Relaxed structures from a DFT study of these cases:
- a 2-atom Sn cluster on α-cristobalite SiO2(101) with 4.9 F per nm²
- a single Sn adatom on α-cristobalite SiO2(101) with 4.9 F per nm²
- a 3-atom Sn cluster on α-cristobalite SiO2(101) with 4.9 F per nm²
- a 4-atom Sn cluster on α-cristobalite SiO2(101) with 4.9 F per nm²
- a 5-atom Sn cluster on α-cristobalite SiO2(101) with 4.9 F per nm²
- a 6-atom Sn cluster on α-cristobalite SiO2(101) with 4.9 F per nm²

They can include metastable forms and reference structures, such as a clean host or a free molecule. Learned potentials proposed many of the starting structures, and made any amorphous part.

A slab (F8H8O56Si32Sn4), relaxed in r2SCAN+rVV10 with the first 40 atoms held:
108
Lattice="12.8567 0 0 -2.0524 12.6918 0 0 0 26.7" pbc="T T F"
H 7.08 2.814 2
H 3.353 5.987 2
H -0.375 9.16 2
H 8.755 12.333 2
H 1.73 0.184 2.474
H 10.859 3.357 2.474
H 7.132 6.53 2.474
H 3.405 9.703 2.474
O 5.86 1.102 3.332
O 2.133 4.275 3.332
O 11.262 7.448 3.332
O 7.535 10.621 3.332
Si 6.589 2.542 3.355
Si 2.862 5.715 3.355
Si -0.866 8.888 3.355
Si 8.264 12.061 3.355
Si 2.254 0.294 3.843
O 9.267 0.518 3.774
Si 11.383 3.467 3.843
O 5.539 3.691 3.774
Si 7.656 6.64 3.843
O 1.812 6.864 3.774
Si 3.929 9.813 3.843
O 10.941 10.037 3.774
O 0 2.816 3.898
O 9.129 5.989 3.898
O 5.402 9.162 3.898
O 1.675 12.335 3.898
Si 5.232 0.017 4.345
O 2.383 1.84 4.29
Si 1.505 3.19 4.345
O 11.512 5.013 4.29
Si 10.634 6.363 4.345
O 7.785 8.186 4.29
Si 6.907 9.536 4.345
O 4.058 11.359 4.29
O 7.806 2.578 4.414
O 4.078 5.75 4.414
O 0.351 8.923 4.414
O 9.48 12.096 4.414
Si 9.103 1.718 4.845
Si 5.376 4.892 4.847
Si 1.65 8.065 4.847
Si 10.778 11.238 4.846
O 10.408 2.673 4.867
O 6.681 5.846 4.866
O 2.953 9.02 4.866
O -0.774 12.192 4.866
O 5.258 0.64 5.835
O 1.537 3.818 5.834
O 10.659 6.995 5.832
O 6.945 10.18 5.827
O 8.899 1.124 6.33
O 5.173 4.303 6.334
O 1.455 7.474 6.337
O 10.576 10.644 6.331
Si 4.7 0.374 7.325
O 0.232 2.11 7.317
Si 0.981 3.542 7.322
O 9.374 5.279 7.323
Si 10.103 6.72 7.319
O 5.643 8.444 7.257
Si 6.374 9.886 7.306
O 1.896 11.634 7.333
O 3.661 1.539 7.727
O -0.067 4.702 7.725
O 9.055 7.873 7.731
O 5.323 11.036 7.724
Si 9.505 1.272 7.822
Si 5.782 4.455 7.826
Si 2.061 7.63 7.83
Si -1.68 10.797 7.825
O 10.977 0.615 7.89
O 7.254 3.796 7.89
O 3.535 6.983 7.91
O -0.212 10.134 7.904
O 9.649 2.825 8.242
O 5.93 6.009 8.239
O -1.532 12.351 8.241
Si 12.484 0.994 8.308
Si 8.762 4.164 8.312
Si 5.053 7.355 8.292
O 2.192 9.183 8.251
Si 1.295 10.515 8.322
O 5.916 0.405 8.385
O 2.188 3.579 8.391
O 11.324 6.77 8.374
O 7.577 9.918 8.382
O 8.522 0.49 8.828
Si 3.498 2.736 8.803
O 4.805 3.67 8.833
Si -0.235 5.912 8.778
O 1.07 6.847 8.834
Si 8.886 9.078 8.795
O 10.183 10.028 8.832
Si 5.166 12.24 8.79
F 5.159 7.998 9.723
F 12.52 1.566 9.773
F 8.805 4.729 9.778
F 1.332 11.073 9.792
F 3.295 2.117 10.227
F -0.478 5.312 10.213
F 8.685 8.488 10.231
F 4.96 11.648 10.226
Sn 3.055 5.782 11.693
Sn 0.989 4.115 12.697
Sn 3.169 8.419 12.699
Sn 1.167 6.738 13.744

A slab (F8H8O56Si32Sn4), relaxed in r2SCAN+rVV10 with the first 40 atoms held:
108
Lattice="12.8567 0 0 -2.0524 12.6918 0 0 0 26.7" pbc="T T F"
H 7.08 2.814 2
H 3.353 5.987 2
H -0.375 9.16 2
H 8.755 12.333 2
H 1.73 0.184 2.474
H 10.859 3.357 2.474
H 7.132 6.53 2.474
H 3.405 9.703 2.474
O 5.86 1.102 3.332
O 2.133 4.275 3.332
O 11.262 7.448 3.332
O 7.535 10.621 3.332
Si 6.589 2.542 3.355
Si 2.862 5.715 3.355
Si -0.866 8.888 3.355
Si 8.264 12.061 3.355
Si 2.254 0.294 3.843
O 9.267 0.518 3.774
Si 11.383 3.467 3.843
O 5.539 3.691 3.774
Si 7.656 6.64 3.843
O 1.812 6.864 3.774
Si 3.929 9.813 3.843
O 10.941 10.037 3.774
O 0 2.816 3.898
O 9.129 5.989 3.898
O 5.402 9.162 3.898
O 1.675 12.335 3.898
Si 5.232 0.017 4.345
O 2.383 1.84 4.29
Si 1.505 3.19 4.345
O 11.512 5.013 4.29
Si 10.634 6.363 4.345
O 7.785 8.186 4.29
Si 6.907 9.536 4.345
O 4.058 11.359 4.29
O 7.806 2.578 4.414
O 4.078 5.75 4.414
O 0.351 8.923 4.414
O 9.48 12.096 4.414
Si 9.103 1.718 4.846
Si 5.376 4.891 4.846
Si 1.649 8.065 4.846
Si 10.779 11.238 4.847
O 10.407 2.674 4.867
O 6.68 5.847 4.867
O 2.954 9.019 4.866
O -0.775 12.194 4.866
O 5.266 0.656 5.829
O 1.536 3.817 5.834
O 10.663 6.99 5.835
O 6.935 10.165 5.834
O 8.9 1.124 6.331
O 5.172 4.298 6.331
O 1.446 7.478 6.334
O 10.585 10.647 6.334
Si 4.703 0.363 7.313
O 0.228 2.104 7.314
Si 0.976 3.537 7.319
O 9.365 5.278 7.322
Si 10.108 6.712 7.324
O 5.643 8.449 7.318
Si 6.376 9.888 7.321
O 1.921 11.613 7.277
O 3.651 1.514 7.731
O -0.074 4.693 7.722
O 9.062 7.869 7.736
O 5.329 11.043 7.732
Si 9.505 1.275 7.824
Si 5.779 4.445 7.823
Si 2.057 7.626 7.825
Si -1.666 10.803 7.828
O 10.974 0.613 7.895
O 7.25 3.786 7.891
O 3.527 6.966 7.89
O -0.195 10.15 7.904
O 9.653 2.829 8.241
O 5.925 5.998 8.242
O -1.53 12.356 8.247
Si 12.481 0.994 8.313
Si 8.757 4.161 8.312
Si 5.035 7.335 8.311
O 2.197 9.177 8.252
Si 1.319 10.523 8.305
O 5.91 0.402 8.383
O 2.186 3.572 8.386
O 11.321 6.751 8.388
O 7.589 9.93 8.385
O 8.518 0.502 8.832
Si 3.492 2.722 8.793
O 4.794 3.666 8.829
Si -0.228 5.899 8.784
O 1.081 6.827 8.826
Si 8.896 9.083 8.787
O 10.194 10.027 8.826
Si 5.165 12.248 8.795
F 1.41 11.158 9.741
F 12.516 1.572 9.775
F 8.796 4.731 9.777
F 5.076 7.904 9.776
F 3.285 2.135 10.23
F -0.432 5.289 10.22
F 8.685 8.496 10.23
F 4.96 11.658 10.231
Sn -0.467 8.947 11.736
Sn 0.858 6.706 12.823
Sn 9.996 9.761 12.978
Sn 11.32 7.523 14.087

A slab (F8H8O56Si32Sn4), relaxed in PBEsol with the first 40 atoms held:
108
Lattice="12.8567 0 0 -2.0524 12.6918 0 0 0 26.7" pbc="T T F"
H 7.08 2.814 2
H 3.353 5.987 2
H -0.375 9.16 2
H 8.755 12.333 2
H 1.73 0.184 2.474
H 10.859 3.357 2.474
H 7.132 6.53 2.474
H 3.405 9.703 2.474
O 5.86 1.102 3.332
O 2.133 4.275 3.332
O 11.262 7.448 3.332
O 7.535 10.621 3.332
Si 6.589 2.542 3.355
Si 2.862 5.715 3.355
Si -0.866 8.888 3.355
Si 8.264 12.061 3.355
Si 2.254 0.294 3.843
O 9.267 0.518 3.774
Si 11.383 3.467 3.843
O 5.539 3.691 3.774
Si 7.656 6.64 3.843
O 1.812 6.864 3.774
Si 3.929 9.813 3.843
O 10.941 10.037 3.774
O 0 2.816 3.898
O 9.129 5.989 3.898
O 5.402 9.162 3.898
O 1.675 12.335 3.898
Si 5.232 0.017 4.345
O 2.383 1.84 4.29
Si 1.505 3.19 4.345
O 11.512 5.013 4.29
Si 10.634 6.363 4.345
O 7.785 8.186 4.29
Si 6.907 9.536 4.345
O 4.058 11.359 4.29
O 7.806 2.578 4.414
O 4.078 5.75 4.414
O 0.351 8.923 4.414
O 9.48 12.096 4.414
Si 9.106 1.718 4.858
O 10.414 2.675 4.883
Si 5.379 4.891 4.858
O 6.686 5.848 4.883
Si 1.653 8.064 4.859
O 2.961 9.02 4.882
Si 10.782 11.237 4.86
O -0.769 12.196 4.882
O 5.269 0.654 5.839
O 1.529 3.802 5.849
O 10.667 6.983 5.847
O 6.932 10.158 5.846
O 8.899 1.131 6.354
O 5.174 4.303 6.353
O 1.447 7.481 6.356
O 10.589 10.654 6.36
Si 4.698 0.368 7.328
Si 10.11 6.715 7.344
Si 6.376 9.893 7.343
O 1.905 11.618 7.293
O 0.21 2.119 7.381
Si 0.972 3.551 7.35
O 9.356 5.281 7.356
O 5.635 8.453 7.365
O 3.642 1.527 7.739
O -0.068 4.727 7.742
O 9.056 7.882 7.736
O 5.326 11.057 7.746
O 10.965 0.601 7.939
Si 9.499 1.284 7.857
O 7.249 3.776 7.933
Si 5.778 4.45 7.855
O 3.524 6.954 7.933
Si 2.055 7.634 7.857
Si -1.667 10.809 7.865
O -0.194 10.146 7.958
O 9.664 2.837 8.29
O 5.936 6.004 8.29
O 2.22 9.19 8.282
Si 1.326 10.531 8.346
O -1.526 12.362 8.302
O 5.898 0.413 8.415
Si 12.468 0.999 8.378
O 2.188 3.595 8.419
Si 8.755 4.169 8.363
O 11.314 6.769 8.427
Si 5.031 7.338 8.368
O 7.594 9.954 8.411
Si 3.489 2.724 8.823
Si -0.231 5.915 8.837
Si 8.893 9.082 8.811
Si 5.156 12.254 8.828
O 8.506 0.52 8.877
O 4.796 3.671 8.873
O 1.075 6.86 8.878
O 10.199 10.025 8.876
F 8.789 4.737 9.837
F 5.069 7.896 9.845
F 1.436 11.169 9.786
F 12.491 1.548 9.86
F 8.652 8.469 10.249
F 3.28 2.126 10.265
F -0.439 5.29 10.268
F 4.951 11.658 10.271
Sn -0.691 9.023 11.809
Sn -0.809 11.758 12.522
Sn 10.115 7.352 12.848
Sn 10.084 10.072 13.62

A slab (F8H8O56Si32Sn4), relaxed in rev-vdW-DF2 with the first 40 atoms held:
108
Lattice="12.8567 0 0 -2.0524 12.6918 0 0 0 26.7" pbc="T T F"
H 7.08 2.814 2
H 3.353 5.987 2
H -0.375 9.16 2
H 8.755 12.333 2
H 1.73 0.184 2.474
H 10.859 3.357 2.474
H 7.132 6.53 2.474
H 3.405 9.703 2.474
O 5.86 1.102 3.332
O 2.133 4.275 3.332
O 11.262 7.448 3.332
O 7.535 10.621 3.332
Si 6.589 2.542 3.355
Si 2.862 5.715 3.355
Si -0.866 8.888 3.355
Si 8.264 12.061 3.355
Si 2.254 0.294 3.843
O 9.267 0.518 3.774
Si 11.383 3.467 3.843
O 5.539 3.691 3.774
Si 7.656 6.64 3.843
O 1.812 6.864 3.774
Si 3.929 9.813 3.843
O 10.941 10.037 3.774
O 0 2.816 3.898
O 9.129 5.989 3.898
O 5.402 9.162 3.898
O 1.675 12.335 3.898
Si 5.232 0.017 4.345
O 2.383 1.84 4.29
Si 1.505 3.19 4.345
O 11.512 5.013 4.29
Si 10.634 6.363 4.345
O 7.785 8.186 4.29
Si 6.907 9.536 4.345
O 4.058 11.359 4.29
O 7.806 2.578 4.414
O 4.078 5.75 4.414
O 0.351 8.923 4.414
O 9.48 12.096 4.414
Si 9.104 1.715 4.865
O 10.416 2.674 4.892
Si 5.377 4.888 4.865
O 6.688 5.847 4.892
Si 1.65 8.061 4.865
O 2.962 9.019 4.891
Si 10.78 11.234 4.866
O -0.767 12.195 4.892
O 5.267 0.664 5.84
O 1.529 3.817 5.848
O 10.668 6.996 5.846
O 6.931 10.173 5.844
O 8.889 1.113 6.357
O 5.163 4.285 6.356
O 1.436 7.461 6.358
O 10.576 10.634 6.362
Si 4.681 0.366 7.325
O 0.207 2.102 7.346
Si 0.955 3.547 7.343
O 9.35 5.268 7.326
Si 10.093 6.714 7.337
O 5.628 8.438 7.332
Si 6.357 9.892 7.335
O 1.896 11.605 7.275
O 3.614 1.519 7.736
O -0.101 4.714 7.742
O 9.024 7.875 7.728
O 5.292 11.047 7.74
O 10.967 0.572 7.937
Si 9.498 1.26 7.86
O 7.249 3.748 7.929
Si 5.776 4.429 7.859
O 3.522 6.924 7.928
Si 2.052 7.61 7.86
Si -1.672 10.783 7.867
O -0.198 10.109 7.952
O 9.674 2.82 8.285
Si 8.76 4.154 8.347
O 5.945 5.988 8.286
Si 5.034 7.324 8.349
O 2.228 9.172 8.277
Si 1.324 10.512 8.333
O -1.514 12.343 8.296
O 5.876 0.411 8.425
Si 12.476 0.982 8.359
O 2.164 3.591 8.428
O 11.289 6.769 8.433
O 7.568 9.953 8.416
Si 3.467 2.715 8.829
Si -0.256 5.905 8.842
Si 8.867 9.072 8.814
Si 5.135 12.243 8.833
O 8.497 0.5 8.881
O 4.784 3.656 8.878
O 1.061 6.843 8.884
O 10.184 10.008 8.881
F 12.508 1.554 9.839
F 8.798 4.744 9.819
F 5.075 7.909 9.823
F 1.426 11.159 9.777
F 8.621 8.445 10.25
F 3.256 2.106 10.271
F -0.468 5.276 10.275
F 4.93 11.633 10.275
Sn -0.684 9.065 11.926
Sn -0.8 11.828 12.672
Sn 10.107 7.368 12.979
Sn 10.071 10.113 13.779

A slab (F8H8O56Si32Sn4), relaxed in PBEsol with the first 40 atoms held:
108
Lattice="12.8567 0 0 -2.0524 12.6918 0 0 0 26.7" pbc="T T F"
H 7.08 2.814 2
H 3.353 5.987 2
H -0.375 9.16 2
H 8.755 12.333 2
H 1.73 0.184 2.474
H 10.859 3.357 2.474
H 7.132 6.53 2.474
H 3.405 9.703 2.474
O 5.86 1.102 3.332
O 2.133 4.275 3.332
O 11.262 7.448 3.332
O 7.535 10.621 3.332
Si 6.589 2.542 3.355
Si 2.862 5.715 3.355
Si -0.866 8.888 3.355
Si 8.264 12.061 3.355
Si 2.254 0.294 3.843
O 9.267 0.518 3.774
Si 11.383 3.467 3.843
O 5.539 3.691 3.774
Si 7.656 6.64 3.843
O 1.812 6.864 3.774
Si 3.929 9.813 3.843
O 10.941 10.037 3.774
O 0 2.816 3.898
O 9.129 5.989 3.898
O 5.402 9.162 3.898
O 1.675 12.335 3.898
Si 5.232 0.017 4.345
O 2.383 1.84 4.29
Si 1.505 3.19 4.345
O 11.512 5.013 4.29
Si 10.634 6.363 4.345
O 7.785 8.186 4.29
Si 6.907 9.536 4.345
O 4.058 11.359 4.29
O 7.806 2.578 4.414
O 4.078 5.75 4.414
O 0.351 8.923 4.414
O 9.48 12.096 4.414
Si 9.106 1.718 4.858
O 10.414 2.675 4.883
Si 5.379 4.891 4.859
O 6.687 5.847 4.881
Si 1.652 8.063 4.86
O 2.958 9.022 4.882
Si 10.781 11.237 4.858
O -0.768 12.194 4.882
O 5.259 0.635 5.847
O 1.537 3.81 5.847
O 10.66 6.986 5.845
O 6.944 10.17 5.841
O 8.901 1.13 6.354
O 5.175 4.309 6.357
O 1.455 7.478 6.359
O 10.575 10.651 6.354
Si 4.707 0.38 7.349
Si 0.986 3.551 7.348
Si 10.111 6.724 7.346
O 5.638 8.451 7.314
Si 6.381 9.892 7.334
O 0.232 2.116 7.365
O 9.371 5.283 7.372
O 1.894 11.64 7.376
O 3.666 1.553 7.746
O -0.066 4.719 7.743
O 5.327 11.051 7.746
O 9.062 7.887 7.751
O 10.982 0.606 7.924
Si 9.511 1.279 7.853
O 7.255 3.786 7.927
Si 5.785 4.463 7.857
O 3.534 6.965 7.946
Si 2.063 7.636 7.86
O -0.208 10.125 7.933
Si -1.675 10.806 7.854
O 9.667 2.832 8.288
O 5.949 6.017 8.287
O 2.211 9.191 8.29
O -1.511 12.36 8.285
O 5.924 0.426 8.417
Si 12.487 0.998 8.363
O 2.195 3.606 8.423
Si 8.762 4.166 8.368
O 11.331 6.789 8.411
Si 5.049 7.356 8.35
O 7.586 9.938 8.416
Si 1.296 10.519 8.372
Si 3.502 2.745 8.835
Si -0.227 5.918 8.819
Si 8.895 9.085 8.831
Si 5.172 12.249 8.828
O 8.531 0.503 8.877
O 4.807 3.693 8.885
O 1.079 6.862 8.886
O 10.193 10.043 8.879
F 12.511 1.555 9.841
F 8.791 4.718 9.847
F 5.121 7.963 9.807
F 1.323 11.066 9.854
F 3.29 2.135 10.271
F -0.464 5.316 10.261
F 8.688 8.493 10.275
F 4.958 11.655 10.27
Sn 3.021 5.832 12.06
Sn 0.933 4.181 13.03
Sn 3.196 8.434 13.146
Sn 1.153 6.77 14.142

A slab (F8H8O56Si32Sn4), relaxed in rev-vdW-DF2 with the first 40 atoms held:
108
Lattice="12.8567 0 0 -2.0524 12.6918 0 0 0 26.7" pbc="T T F"
H 7.08 2.814 2
H 3.353 5.987 2
H -0.375 9.16 2
H 8.755 12.333 2
H 1.73 0.184 2.474
H 10.859 3.357 2.474
H 7.132 6.53 2.474
H 3.405 9.703 2.474
O 5.86 1.102 3.332
O 2.133 4.275 3.332
O 11.262 7.448 3.332
O 7.535 10.621 3.332
Si 6.589 2.542 3.355
Si 2.862 5.715 3.355
Si -0.866 8.888 3.355
Si 8.264 12.061 3.355
Si 2.254 0.294 3.843
O 9.267 0.518 3.774
Si 11.383 3.467 3.843
O 5.539 3.691 3.774
Si 7.656 6.64 3.843
O 1.812 6.864 3.774
Si 3.929 9.813 3.843
O 10.941 10.037 3.774
O 0 2.816 3.898
O 9.129 5.989 3.898
O 5.402 9.162 3.898
O 1.675 12.335 3.898
Si 5.232 0.017 4.345
O 2.383 1.84 4.29
Si 1.505 3.19 4.345
O 11.512 5.013 4.29
Si 10.634 6.363 4.345
O 7.785 8.186 4.29
Si 6.907 9.536 4.345
O 4.058 11.359 4.29
O 7.806 2.578 4.414
O 4.078 5.75 4.414
O 0.351 8.923 4.414
O 9.48 12.096 4.414
Si 9.105 1.715 4.864
O 10.416 2.674 4.893
Si 5.377 4.888 4.866
O 6.689 5.846 4.891
Si 1.651 8.061 4.866
O 2.96 9.021 4.892
Si 10.779 11.234 4.864
O -0.767 12.193 4.892
O 5.26 0.645 5.847
O 1.537 3.822 5.846
O 10.658 7 5.843
O 6.944 10.184 5.839
O 8.89 1.112 6.356
O 5.163 4.29 6.359
O 1.445 7.462 6.362
O 10.566 10.632 6.357
Si 4.686 0.376 7.341
O 0.222 2.1 7.332
Si 0.966 3.546 7.34
O 9.362 5.268 7.339
Si 10.089 6.722 7.337
O 5.63 8.434 7.277
Si 6.36 9.888 7.325
O 1.886 11.623 7.345
O 3.629 1.542 7.736
O -0.101 4.708 7.734
O 9.024 7.876 7.742
O 5.291 11.039 7.736
O 10.979 0.575 7.925
Si 9.505 1.256 7.857
O 7.253 3.755 7.925
Si 5.781 4.438 7.861
O 3.533 6.937 7.943
Si 2.059 7.611 7.866
O -0.211 10.093 7.936
Si -1.68 10.781 7.86
Si 12.489 0.983 8.347
O 9.674 2.816 8.284
O 5.956 6 8.28
Si 5.054 7.342 8.332
O 2.219 9.172 8.289
O -1.505 12.342 8.281
O 5.895 0.421 8.426
O 2.167 3.599 8.431
Si 8.764 4.152 8.351
O 11.305 6.788 8.413
O 7.557 9.935 8.423
Si 1.3 10.502 8.357
Si 3.476 2.731 8.838
Si -0.256 5.906 8.82
Si 8.866 9.073 8.833
Si 5.144 12.236 8.829
O 8.514 0.483 8.879
O 4.793 3.668 8.885
O 1.063 6.839 8.887
O 10.176 10.021 8.882
F 12.521 1.565 9.822
F 8.801 4.729 9.827
F 5.144 7.984 9.778
F 1.334 11.075 9.836
F 3.264 2.097 10.27
F -0.506 5.288 10.259
F 8.657 8.466 10.276
F 4.931 11.627 10.271
Sn 3.059 5.799 11.91
Sn 0.97 4.112 12.916
Sn 3.123 8.487 12.873
Sn 1.092 6.787 13.922

A slab (F8H8O56Si32Sn5), relaxed in r2SCAN+rVV10 with the first 40 atoms held:
109
Lattice="12.8567 0 0 -2.0524 12.6918 0 0 0 26.7" pbc="T T F"
H 7.08 2.814 2
H 3.353 5.987 2
H -0.375 9.16 2
H 8.755 12.333 2
H 1.73 0.184 2.474
H 10.859 3.357 2.474
H 7.132 6.53 2.474
H 3.405 9.703 2.474
O 5.86 1.102 3.332
O 2.133 4.275 3.332
O 11.262 7.448 3.332
O 7.535 10.621 3.332
Si 6.589 2.542 3.355
Si 2.862 5.715 3.355
Si -0.866 8.888 3.355
Si 8.264 12.061 3.355
Si 2.254 0.294 3.843
O 9.267 0.518 3.774
Si 11.383 3.467 3.843
O 5.539 3.691 3.774
Si 7.656 6.64 3.843
O 1.812 6.864 3.774
Si 3.929 9.813 3.843
O 10.941 10.037 3.774
O 0 2.816 3.898
O 9.129 5.989 3.898
O 5.402 9.162 3.898
O 1.675 12.335 3.898
Si 5.232 0.017 4.345
O 2.383 1.84 4.29
Si 1.505 3.19 4.345
O 11.512 5.013 4.29
Si 10.634 6.363 4.345
O 7.785 8.186 4.29
Si 6.907 9.536 4.345
O 4.058 11.359 4.29
O 7.806 2.578 4.414
O 4.078 5.75 4.414
O 0.351 8.923 4.414
O 9.48 12.096 4.414
Si 9.103 1.718 4.846
Si 5.376 4.891 4.846
Si 1.65 8.065 4.848
Si 10.778 11.237 4.846
O 10.408 2.674 4.867
O 6.681 5.847 4.867
O 2.954 9.02 4.867
O -0.775 12.193 4.867
O 5.27 0.651 5.83
O 1.533 3.819 5.834
O 10.66 6.997 5.832
O 6.944 10.175 5.83
O 8.901 1.124 6.331
O 5.174 4.301 6.333
O 1.455 7.475 6.338
O 10.574 10.643 6.332
Si 4.705 0.367 7.314
O 0.234 2.112 7.326
Si 0.987 3.542 7.327
O 9.388 5.28 7.33
Si 10.115 6.723 7.324
O 5.656 8.441 7.284
Si 6.386 9.883 7.314
O 1.912 11.622 7.292
O 3.659 1.523 7.72
O -0.052 4.705 7.741
O 9.065 7.873 7.742
O 5.331 11.031 7.731
Si 9.513 1.273 7.821
Si 5.792 4.445 7.822
Si 2.066 7.636 7.829
Si -1.672 10.798 7.822
O 10.983 0.611 7.887
O 7.267 3.793 7.875
O 3.537 6.981 7.91
O -0.204 10.132 7.889
O 9.661 2.826 8.241
O 5.933 5.999 8.242
O 2.2 9.19 8.249
O -1.521 12.353 8.234
Si 12.488 0.991 8.313
Si 8.771 4.163 8.312
Si 5.055 7.343 8.301
Si 1.302 10.524 8.301
O 5.918 0.398 8.38
O 2.205 3.577 8.383
O 11.339 6.782 8.373
O 7.592 9.926 8.386
O 8.528 0.491 8.827
Si 3.508 2.723 8.795
O 4.823 3.647 8.827
Si -0.224 5.919 8.791
O 1.088 6.849 8.841
Si 8.9 9.082 8.8
O 10.201 10.027 8.836
Si 5.172 12.243 8.786
F 5.142 7.961 9.746
F 12.522 1.554 9.78
F 8.798 4.726 9.779
F 1.336 11.128 9.752
F 3.3 2.102 10.219
F -0.46 5.34 10.229
F 8.689 8.499 10.24
F 4.965 11.652 10.226
Sn 2.813 5.339 11.747
Sn 2.069 8.587 12.322
Sn 4.508 9.704 13.133
Sn 4.338 6.928 13.45
Sn 0.985 6.384 13.665

A slab (F8H8O56Si32Sn5), relaxed in r2SCAN+rVV10 with the first 40 atoms held:
109
Lattice="12.8567 0 0 -2.0524 12.6918 0 0 0 26.7" pbc="T T F"
H 7.08 2.814 2
H 3.353 5.987 2
H -0.375 9.16 2
H 8.755 12.333 2
H 1.73 0.184 2.474
H 10.859 3.357 2.474
H 7.132 6.53 2.474
H 3.405 9.703 2.474
O 5.86 1.102 3.332
O 2.133 4.275 3.332
O 11.262 7.448 3.332
O 7.535 10.621 3.332
Si 6.589 2.542 3.355
Si 2.862 5.715 3.355
Si -0.866 8.888 3.355
Si 8.264 12.061 3.355
Si 2.254 0.294 3.843
O 9.267 0.518 3.774
Si 11.383 3.467 3.843
O 5.539 3.691 3.774
Si 7.656 6.64 3.843
O 1.812 6.864 3.774
Si 3.929 9.813 3.843
O 10.941 10.037 3.774
O 0 2.816 3.898
O 9.129 5.989 3.898
O 5.402 9.162 3.898
O 1.675 12.335 3.898
Si 5.232 0.017 4.345
O 2.383 1.84 4.29
Si 1.505 3.19 4.345
O 11.512 5.013 4.29
Si 10.634 6.363 4.345
O 7.785 8.186 4.29
Si 6.907 9.536 4.345
O 4.058 11.359 4.29
O 7.806 2.578 4.414
O 4.078 5.75 4.414
O 0.351 8.923 4.414
O 9.48 12.096 4.414
Si 9.105 1.719 4.846
Si 5.376 4.891 4.846
Si 1.649 8.064 4.846
Si 10.779 11.238 4.845
O 10.408 2.675 4.867
O 6.68 5.847 4.867
O 2.953 9.02 4.867
O -0.773 12.193 4.867
O 5.258 0.645 5.834
O 1.544 3.835 5.826
O 10.661 6.99 5.835
O 6.938 10.164 5.835
O 8.906 1.125 6.331
O 5.174 4.296 6.332
O 1.447 7.471 6.332
O 10.576 10.648 6.332
Si 4.706 0.369 7.324
O 0.249 2.101 7.262
Si 0.982 3.541 7.309
O 9.362 5.281 7.323
Si 10.108 6.714 7.325
O 5.645 8.451 7.322
Si 6.386 9.887 7.325
O 1.922 11.62 7.326
O 3.659 1.524 7.736
O -0.072 4.687 7.73
O 9.066 7.874 7.734
O 5.337 11.043 7.731
Si 9.515 1.282 7.823
Si 5.783 4.448 7.823
Si 2.059 7.617 7.823
Si -1.665 10.796 7.821
O 10.988 0.627 7.891
O 7.252 3.784 7.894
O 3.531 6.96 7.884
O -0.194 10.137 7.883
O 9.658 2.836 8.238
O 5.931 6.002 8.237
O 2.201 9.17 8.243
O -1.52 12.353 8.233
Si 12.504 1.001 8.273
Si 8.758 4.165 8.315
Si 5.036 7.335 8.311
Si 1.311 10.506 8.316
O 5.923 0.416 8.382
O 2.188 3.575 8.38
O 11.328 6.75 8.381
O 7.6 9.931 8.387
O 8.526 0.502 8.822
Si 3.494 2.731 8.796
O 4.795 3.677 8.832
Si -0.228 5.895 8.792
O 1.078 6.832 8.829
Si 8.905 9.08 8.798
O 10.213 10.014 8.827
Si 5.173 12.253 8.788
F 12.591 1.628 9.716
F 8.793 4.732 9.781
F 5.07 7.902 9.777
F 1.344 11.073 9.782
F 3.284 2.145 10.234
F -0.44 5.305 10.228
F 8.692 8.482 10.231
F 4.963 11.661 10.225
Sn 7.997 11.686 12.104
Sn 10.803 11.789 12.144
Sn 10.291 1.791 12.166
Sn 12.261 1.086 14.024
Sn 8.278 11.923 14.881
